Relaxed crystal structures

Rb2Cu2ZrS4 (C2/m), relaxed in HSE06:
{"group": "C2/m", "cell": {"a": 14.09, "b": 3.855, "c": 7.736, "beta": 108.34}, "sites": [["Rb", "4i", 0.1376, 0, 0.5643], ["Cu", "4i", 0.3214, 0, 0.0137], ["Zr", "2a", 0, 0, 0], ["S", "4i", 0.191, 0, 0.1657], ["S", "4i", 0.4831, 0, 0.2171]]}

TlCuZrSe3 (Cmcm), relaxed in HSE06:
{"group": "Cmcm", "cell": {"a": 3.871, "b": 14.777, "c": 10.174}, "sites": [["Tl", "4c", 0, 0.7488, 0.25], ["Cu", "4c", 0, 0.4644, 0.25], ["Zr", "4a", 0, 0, 0], ["Se", "4c", 0, 0.0662, 0.25], ["Se", "8f", 0, 0.3761, 0.0497]]}

Na2Cu2ZrS4 (C2/m), relaxed in HSE06:
{"group": "C2/m", "cell": {"a": 13.739, "b": 3.742, "c": 7.084, "beta": 112.57}, "sites": [["Na", "4i", 0.1402, 0, 0.5604], ["Cu", "4i", 0.3206, 0, 0.0135], ["Zr", "2a", 0, 0, 0], ["S", "4i", 0.2027, 0, 0.1996], ["S", "4i", 0.4913, 0, 0.2461]]}

Cu2HgZrSe4 (I-42m), relaxed in r2SCAN:
{"group": "I-42m", "cell": {"a": 5.837, "c": 11.56}, "sites": [["Hg", "2a", 0, 0, 0], ["Zr", "2b", 0, 0, 0.5], ["Cu", "4d", 0, 0.5, 0.25], ["Se", "8i", 0.2591, 0.2591, 0.1396]]}

NaCuZrSe3 (Cmcm), relaxed in HSE06:
{"group": "Cmcm", "cell": {"a": 3.841, "b": 13.695, "c": 10.161}, "sites": [["Na", "4c", 0, 0.7552, 0.25], ["Cu", "4c", 0, 0.4705, 0.25], ["Zr", "4a", 0, 0, 0], ["Se", "4c", 0, 0.0802, 0.25], ["Se", "8f", 0, 0.3683, 0.057]]}

KCuZrSe3 (Cmmm), relaxed in HSE06:
{"group": "Cmmm", "cell": {"a": 15.094, "b": 10.197, "c": 3.895}, "sites": [["K", "2a", 0, 0, 0], ["K", "2c", 0.5, 0, 0.5], ["Cu", "4h", 0.2205, 0, 0.5], ["Zr", "4e", 0.25, 0.25, 0], ["Se", "4g", 0.3186, 0, 0], ["Se", "8q", 0.1312, 0.1965, 0.5]]}

NaCuZrSe3 (Pnma), relaxed in HSE06:
{"group": "Pnma", "cell": {"a": 13.676, "b": 3.854, "c": 10.341}, "sites": [["Na", "4c", 0.2273, 0.75, 0.545], ["Cu", "4c", 0.9927, 0.75, 0.4089], ["Zr", "4c", 0.9909, 0.25, 0.178], ["Se", "4c", 0.1025, 0.75, 0.0636], ["Se", "4c", 0.8648, 0.75, 0.2455], ["Se", "4c", 0.1041, 0.25, 0.3806]]}

AgCuZrS3 (Pmma), relaxed in HSE06:
{"group": "Pmma", "cell": {"a": 9.891, "b": 3.715, "c": 6.557}, "sites": [["Ag", "2f", 0.25, 0.5, 0.4688], ["Cu", "2f", 0.25, 0.5, 0.9477], ["Zr", "2a", 0, 0, 0], ["S", "2e", 0.25, 0, 0.1662], ["S", "4j", 0.0603, 0.5, 0.7493]]}

Cu2ZrS3 (Pmma), relaxed in r2SCAN:
{"group": "Pmma", "cell": {"a": 9.921, "b": 3.7, "c": 5.903}, "sites": [["Cu", "2f", 0.25, 0.5, 0.4726], ["Cu", "2f", 0.25, 0.5, 0.9792], ["Zr", "2a", 0, 0, 0], ["S", "2e", 0.25, 0, 0.2183], ["S", "4j", 0.0758, 0.5, 0.7318]]}

Cu2ZrSeS2 (Pmma), relaxed in r2SCAN:
{"group": "Pmma", "cell": {"a": 10.152, "b": 3.732, "c": 6.027}, "sites": [["Cu", "2f", 0.25, 0.5, 0.5087], ["Cu", "2f", 0.25, 0.5, 0.9612], ["Zr", "2a", 0, 0, 0], ["Se", "2e", 0.25, 0, 0.2274], ["S", "4j", 0.0717, 0.5, 0.7363]]}

AgCuZrSe3 (Pmma), relaxed in r2SCAN:
{"group": "Pmma", "cell": {"a": 10.265, "b": 3.839, "c": 6.85}, "sites": [["Ag", "2f", 0.25, 0.5, 0.4678], ["Cu", "2f", 0.25, 0.5, 0.9502], ["Zr", "2a", 0, 0, 0], ["Se", "2e", 0.25, 0, 0.1735], ["Se", "4j", 0.0625, 0.5, 0.7428]]}

Cu2ZrSeS2 (Pmma), relaxed in HSE06:
{"group": "Pmma", "cell": {"a": 10.115, "b": 3.738, "c": 6.108}, "sites": [["Cu", "2f", 0.25, 0.5, 0.508], ["Cu", "2f", 0.25, 0.5, 0.9614], ["Zr", "2a", 0, 0, 0], ["Se", "2e", 0.25, 0, 0.2229], ["S", "4j", 0.0686, 0.5, 0.7402]]}
